Relaxed structures from a DFT study of gaseous Rh(hfac)(C2H4); name: (ethylene)(hexafluoroacetylacetonato)rhodium

They can include metastable forms and fragments. An ion may have rearranged or come apart. Learned potentials proposed many of the starting structures.

The neutral form of Rh(hfac)(C2H4) (7 C, 6 F, 5 H, 2 O and 1 Rh atoms, singlet), relaxed in ωB97X-D3(BJ):
21
pbc="F F F"
Rh 1.676 0.309 0.343
F -3.33 0.36 -1.303
C -2.167 1.03 -1.304
F -1.792 1.202 -2.581
F -2.386 2.239 -0.766
C -1.06 0.294 -0.518
O 0.033 0.925 -0.548
C -1.366 -0.918 0.111
C -0.429 -1.649 0.852
C -0.872 -2.97 1.518
F -0.75 -2.874 2.851
F -2.149 -3.284 1.243
F -0.099 -3.983 1.099
O 0.779 -1.369 1.07
H -2.377 -1.306 0.02
C 2.471 2.247 0.273
C 2.832 1.551 -0.887
H 3.192 2.374 1.09
H 1.652 2.973 0.256
H 2.301 1.722 -1.829
H 3.84 1.127 -0.989

The cation of Rh(hfac)(C2H4) (7 C, 6 F, 5 H, 2 O and 1 Rh atoms, charge +1, doublet), relaxed in ωB97X-D3(BJ):
21
pbc="F F F"
Rh 1.379 0.813 0.544
F -1.614 -3.297 1.906
C -0.538 -2.594 2.256
F -0.724 -2.087 3.476
F 0.526 -3.398 2.268
C -0.278 -1.432 1.264
O 0.739 -0.741 1.571
C -1.127 -1.234 0.166
C -0.938 -0.208 -0.749
C -1.918 -0.034 -1.938
F -1.231 -0.081 -3.081
F -2.845 -0.988 -1.946
F -2.514 1.157 -1.834
O -0.025 0.693 -0.779
H -1.968 -1.911 0.025
C 2.547 2.083 -0.868
C 1.757 2.912 -0.108
H 2.221 1.752 -1.86
H 3.601 1.916 -0.609
H 2.162 3.423 0.775
H 0.786 3.258 -0.481

The anion of Rh(hfac)(C2H4) (7 C, 6 F, 5 H, 2 O and 1 Rh atoms, charge -1, doublet), relaxed in ωB97X-D3(BJ):
21
pbc="F F F"
Rh 1.677 0.176 0.495
F -3.384 1.24 -1.538
C -2.161 1.764 -1.283
F -1.673 2.197 -2.462
F -2.362 2.854 -0.511
C -1.18 0.776 -0.6
O -0.036 1.243 -0.456
C -1.697 -0.481 -0.22
C -0.937 -1.453 0.458
C -1.652 -2.767 0.858
F -1.622 -2.947 2.195
F -2.952 -2.821 0.488
F -1.046 -3.836 0.3
O 0.259 -1.425 0.809
H -2.739 -0.699 -0.437
C 3.127 1.612 0.297
C 3.715 0.303 0.355
H 3.214 2.284 1.164
H 3.086 2.144 -0.666
H 4.157 -0.157 -0.541
H 4.206 -0.006 1.292
